Relaxed crystal structures

Cs2Ba3Cu2Sb2S10 (C2/m), relaxed in r2SCAN+rVV10:
{"group": "C2/m", "cell": {"a": 16.115, "b": 7.411, "c": 9.36, "beta": 116.7}, "sites": [["Cs", "4i", 0.2888, 0, 0.0666], ["Ba", "2a", 0, 0, 0], ["Ba", "4i", 0.1655, 0, 0.5117], ["Cu", "4h", 0, 0.2924, 0.5], ["Sb", "4i", 0.4336, 0, 0.7772], ["S", "4i", 0.3844, 0, 0.4905], ["S", "8j", 0.0629, 0.1448, 0.7358], ["S", "8j", 0.1676, 0.2554, 0.2267]]}

CsCuS (Cmcm), relaxed in r2SCAN+rVV10:
{"group": "Cmcm", "cell": {"a": 7.029, "b": 8.504, "c": 6.141}, "sites": [["Cs", "4c", 0, 0.6302, 0.25], ["Cu", "4a", 0, 0, 0], ["S", "4c", 0, 0.1747, 0.25]]}

BaCu4S3 (Cmcm), relaxed in r2SCAN+rVV10:
{"group": "Cmcm", "cell": {"a": 3.917, "b": 14.329, "c": 10.052}, "sites": [["Ba", "4c", 0, 0.2546, 0.25], ["Cu", "8f", 0, 0.9078, 0.0216], ["Cu", "8f", 0, 0.5027, 0.1267], ["S", "4c", 0, 0.9429, 0.25], ["S", "8f", 0, 0.6509, 0.051]]}

CsCuS (Cmcm), relaxed in r2SCAN+rVV10:
{"group": "Cmcm", "cell": {"a": 5.242, "b": 14.826, "c": 5.037}, "sites": [["Cs", "4c", 0, 0.3518, 0.25], ["Cu", "4a", 0, 0, 0], ["S", "4c", 0, 0.1169, 0.25]]}

CsCuS (P63/mmc), relaxed in r2SCAN+rVV10:
{"group": "P6_3/mmc", "cell": {"a": 3.986, "c": 10.808}, "sites": [["Cs", "2a", 0, 0, 0], ["Cu", "2d", "1/3", "2/3", 0.75], ["S", "2c", "1/3", "2/3", 0.25]]}

CsCu3S2 (C2/m), relaxed in r2SCAN+rVV10:
{"group": "C2/m", "cell": {"a": 14.549, "b": 3.879, "c": 8.707, "beta": 110.59}, "sites": [["Cs", "4i", 0.8604, 0, 0.4572], ["Cu", "4i", 0.5887, 0, 0.1265], ["Cu", "4i", 0.9383, 0, 0.0892], ["Cu", "4i", 0.3103, 0, 0.0708], ["S", "4i", 0.1865, 0, 0.1647], ["S", "4i", 0.4727, 0, 0.2455]]}

Cu2S (P42/mnm), relaxed in r2SCAN+rVV10:
{"group": "P4_2/mnm", "cell": {"a": 6.86, "c": 3.729}, "sites": [["Cu", "8i", 0.9808, 0.2995, 0], ["S", "4f", 0.3055, 0.3055, 0]]}

BaCu2S2 (C2/m), relaxed in r2SCAN+rVV10:
{"group": "C2/m", "cell": {"a": 8.074, "b": 5.026, "c": 6.222, "beta": 93.21}, "sites": [["Ba", "2a", 0, 0, 0], ["Cu", "4f", 0.25, 0.25, 0.5], ["S", "4i", 0.6636, 0, 0.2384]]}
